Relaxed structures: Fm-3m DyH2(111) on P-3m1 MgO2H2(0001)

3 cells of DyH2(111) on 4 of MgO2H2(0001), with [11-2] along [11-20]; the film is strained by −1.4% and −1.4% in the plane and +0.6% along its normal. The learned potential PET-MAD placed the film on the substrate, for up to three pairs of terminations. DFT then relaxed up to 6 Å on each side of the interface, with the rest of the substrate held and the rest of the film rigid, and the same atoms of each slab alone.

The interface (12 Dy, 56 H, 16 Mg and 32 O atoms), relaxed in r2SCAN+rVV10:
116
Lattice="6.2395 0 0 -3.1197 5.4035 0 0 0 43.2" pbc="T T F"
H 1.571 0.891 6.582
H 4.691 0.891 6.582
H 0.011 3.593 6.582
H 3.131 3.593 6.582
O 1.565 0.896 7.537
O 4.685 0.896 7.537
O 0.005 3.598 7.537
O 3.125 3.598 7.537
Mg -1.555 2.698 8.56
Mg 1.565 2.698 8.56
Mg -3.115 5.399 8.56
Mg 0.005 5.399 8.56
O 0.007 1.796 9.606
O 3.126 1.796 9.606
O -1.553 4.498 9.606
O 1.567 4.498 9.606
H 0.002 1.798 10.566
H 3.122 1.798 10.566
H -1.558 4.5 10.566
H 1.562 4.5 10.566
H 1.56 0.901 11.187
H 4.68 0.901 11.187
H 0 3.602 11.187
H 3.12 3.602 11.187
O 1.56 0.901 12.151
O 4.68 0.901 12.151
O 0 3.602 12.151
O 3.12 3.602 12.151
Mg 0 0 13.189
Mg 3.12 0 13.189
Mg -1.56 2.702 13.189
Mg 1.56 2.702 13.189
O 0 1.801 14.227
O 3.12 1.801 14.227
O -1.56 4.503 14.227
O 1.56 4.503 14.227
H 0 1.801 15.192
H 3.12 1.801 15.192
H -1.56 4.503 15.192
H 1.56 4.503 15.192
H 1.56 0.901 15.76
H 4.68 0.901 15.76
H 0 3.602 15.76
H 3.12 3.602 15.76
O 1.56 0.901 16.725
O 4.68 0.901 16.725
O 0 3.602 16.725
O 3.12 3.602 16.725
Mg 0 0 17.763
Mg 3.12 0 17.763
Mg -1.56 2.702 17.763
Mg 1.56 2.702 17.763
O 0 1.801 18.801
O 3.12 1.801 18.801
O -1.56 4.503 18.801
O 1.56 4.503 18.801
H -0.03 1.8 19.761
H 3.119 1.802 19.762
H -1.548 4.53 19.761
H 1.575 4.48 19.761
H 1.532 0.931 20.396
H 4.67 0.862 20.396
H 0.002 3.603 20.384
H 3.161 3.613 20.396
O 0.002 3.603 21.345
O 1.553 0.911 21.357
O 4.678 0.89 21.357
O 3.133 3.606 21.357
Mg 0.002 0.001 22.413
Mg -1.549 2.704 22.386
Mg 1.556 2.71 22.387
Mg -0.002 5.397 22.386
O 3.121 1.802 23.409
O 0.027 1.797 23.454
O -1.575 4.484 23.451
O 1.552 4.529 23.453
H -0.399 1.797 24.323
H 1.761 4.162 24.323
H -1.366 4.845 24.324
H 3.119 1.801 24.371
H 2.081 0.008 25.855
H 5.174 1.797 25.853
H 2.08 3.582 25.854
Dy 1.034 1.796 26.697
Dy 4.15 3.596 26.698
Dy 1.032 5.401 26.697
H 3.111 1.795 27.367
H -0.008 3.597 27.36
H 3.112 5.398 27.361
H 1.032 1.791 28.848
H 4.148 3.591 28.849
H 1.028 5.395 28.848
Dy 3.109 1.791 29.627
Dy -0.01 3.592 29.619
Dy 3.109 5.394 29.62
H 5.19 1.794 30.401
H 2.071 3.595 30.401
H -1.05 5.394 30.401
H 3.113 1.796 31.845
H -0.007 3.597 31.845
H 3.112 5.399 31.845
Dy 5.191 1.796 32.61
Dy 2.072 3.598 32.61
Dy -1.048 5.399 32.61
H 1.032 1.797 33.406
H 4.152 3.598 33.406
H 1.032 5.399 33.406
H 5.191 1.795 34.888
H 2.072 3.596 34.888
H -1.048 5.397 34.888
Dy 1.035 1.795 35.599
Dy 4.154 3.596 35.599
Dy 1.035 5.397 35.599
H 3.112 1.799 36.55
H -0.008 3.6 36.55
H 3.112 5.401 36.55

The strained slab of Fm-3m DyH2(111) alone (12 Dy and 24 H atoms), relaxed in r2SCAN+rVV10:
36
Lattice="6.2395 0 0 -3.1197 5.4035 0 0 0 24" pbc="T T F"
H 5.188 1.792 6.631
H 2.069 3.593 6.631
H -1.051 5.394 6.631
Dy 1.029 1.792 7.595
Dy 4.149 3.593 7.595
Dy 1.029 5.394 7.595
H 3.108 1.791 8.252
H -0.011 3.592 8.251
H 3.108 5.394 8.251
H 1.026 1.786 9.74
H 4.146 3.588 9.74
H 1.026 5.389 9.74
Dy 3.106 1.786 10.512
Dy -0.014 3.587 10.512
Dy 3.106 5.388 10.512
H 5.187 1.787 11.294
H 2.067 3.589 11.294
H -1.053 5.39 11.294
H 3.108 1.788 12.738
H -0.011 3.589 12.738
H 3.108 5.39 12.738
Dy 5.187 1.788 13.504
Dy 2.068 3.589 13.504
Dy -1.052 5.39 13.504
H 1.028 1.788 14.3
H 4.148 3.59 14.3
H 1.028 5.391 14.3
H 5.187 1.786 15.781
H 2.068 3.587 15.781
H -1.052 5.388 15.781
Dy 1.031 1.786 16.492
Dy 4.15 3.587 16.492
Dy 1.031 5.389 16.492
H 3.107 1.79 17.443
H -0.012 3.591 17.443
H 3.107 5.393 17.443
